Relaxed structures from a DFT study of the reaction P2(g) → P2* (adsorption of a growth species) on clean GaAs(001)-β2(2×4)

They can include metastable forms and reference structures, such as a clean host or a free molecule. Learned potentials proposed many of the starting structures, and made any amorphous part.

A slab (As56Ga44H24P2), relaxed in r2SCAN+rVV10 with the first 56 atoms held:
126
Lattice="15.9741 0 0 0 15.9741 0 0 0 25" pbc="T T F"
H 0.833 0 6
H 3.16 0 6
H 7.154 0 6
H 8.82 0 6
H 11.147 0 6
H 15.141 0 6
H 3.16 3.994 6
H 4.827 3.994 6
H 7.154 3.994 6
H 11.147 3.994 6
H 12.814 3.994 6
H 15.141 3.994 6
H 0.833 7.987 6
H 3.16 7.987 6
H 7.154 7.987 6
H 8.82 7.987 6
H 11.147 7.987 6
H 15.141 7.987 6
H 3.16 11.981 6
H 4.827 11.981 6
H 7.154 11.981 6
H 11.147 11.981 6
H 12.814 11.981 6
H 15.141 11.981 6
As 1.997 0 6.994
As 5.99 0 6.994
As 9.984 0 6.994
As 13.977 0 6.994
As 1.997 3.994 6.994
As 5.99 3.994 6.994
As 9.984 3.994 6.994
As 13.977 3.994 6.994
As 1.997 7.987 6.994
As 5.99 7.987 6.994
As 9.984 7.987 6.994
As 13.977 7.987 6.994
As 1.997 11.981 6.994
As 5.99 11.981 6.994
As 9.984 11.981 6.994
As 13.977 11.981 6.994
Ga 1.997 1.997 8.406
Ga 5.99 1.997 8.406
Ga 9.984 1.997 8.406
Ga 13.977 1.997 8.406
Ga 1.997 5.99 8.406
Ga 5.99 5.99 8.406
Ga 9.984 5.99 8.406
Ga 13.977 5.99 8.406
Ga 1.997 9.984 8.406
Ga 5.99 9.984 8.406
Ga 9.984 9.984 8.406
Ga 13.977 9.984 8.406
Ga 1.997 13.977 8.406
Ga 5.99 13.977 8.406
Ga 9.984 13.977 8.406
Ga 13.977 13.977 8.406
As 4.014 2.007 9.807
As 11.974 1.961 9.759
As 0.046 2.073 9.758
As 8.005 2.087 9.804
As 8.009 5.937 9.818
As 4.015 5.98 9.809
As 11.972 9.915 9.765
As 4.013 9.992 9.811
As 0.046 10.062 9.767
As 8 10.06 9.801
As 8.002 13.895 9.809
As 4.013 13.965 9.813
As 15.96 5.934 9.886
As 12.04 5.975 9.899
As 15.953 13.95 9.906
As 12.051 13.982 9.909
Ga 8.055 0.006 11.067
Ga 8.074 8.012 11.121
Ga 15.826 8.065 11.136
Ga 4.084 0.001 11.155
Ga 12.324 0.082 11.241
Ga 15.788 0.115 11.177
Ga 4.094 7.984 11.16
Ga 12.186 3.883 11.28
Ga 4.107 3.992 11.286
Ga 8.054 4.009 11.345
Ga 12.255 8.013 11.26
Ga 12.05 11.863 11.253
Ga 4.119 11.977 11.292
Ga 8.019 11.967 11.347
Ga 15.922 3.913 11.355
Ga 0.086 11.926 11.356
As 10.146 0.036 12.419
As 1.962 7.989 12.446
As 1.957 0.016 12.454
As 6.09 0 12.466
As 6.087 7.989 12.484
As 10.127 8.08 12.5
As 14.032 11.088 12.669
As 14.076 0.739 12.825
As 14.032 3.276 12.815
As 2.094 3.986 12.758
As 6.066 3.995 12.842
As 10.08 4.012 12.78
As 14.092 8.579 12.778
As 2.133 11.974 12.81
As 10.004 11.95 12.789
As 6.054 11.964 12.864
Ga 2.688 1.856 13.826
Ga 9.463 1.876 13.819
Ga 2.671 6.131 13.808
Ga 9.471 6.172 13.815
Ga 2.676 9.807 13.849
Ga 9.495 14.134 13.773
Ga 2.685 14.151 13.822
Ga 6.085 1.798 14.1
Ga 6.082 6.188 14.114
Ga 6.088 9.761 14.145
Ga 6.091 14.175 14.097
Ga 9.793 9.854 14.233
P 12.389 11.337 14.535
P 12.023 9.472 15.149
As 8.027 1.248 15.615
As 4.143 1.26 15.614
As 4.115 6.713 15.608
As 8.017 6.717 15.635
As 4.111 9.221 15.636
As 4.146 14.727 15.609
As 8.05 14.712 15.588
As 7.946 9.224 15.698
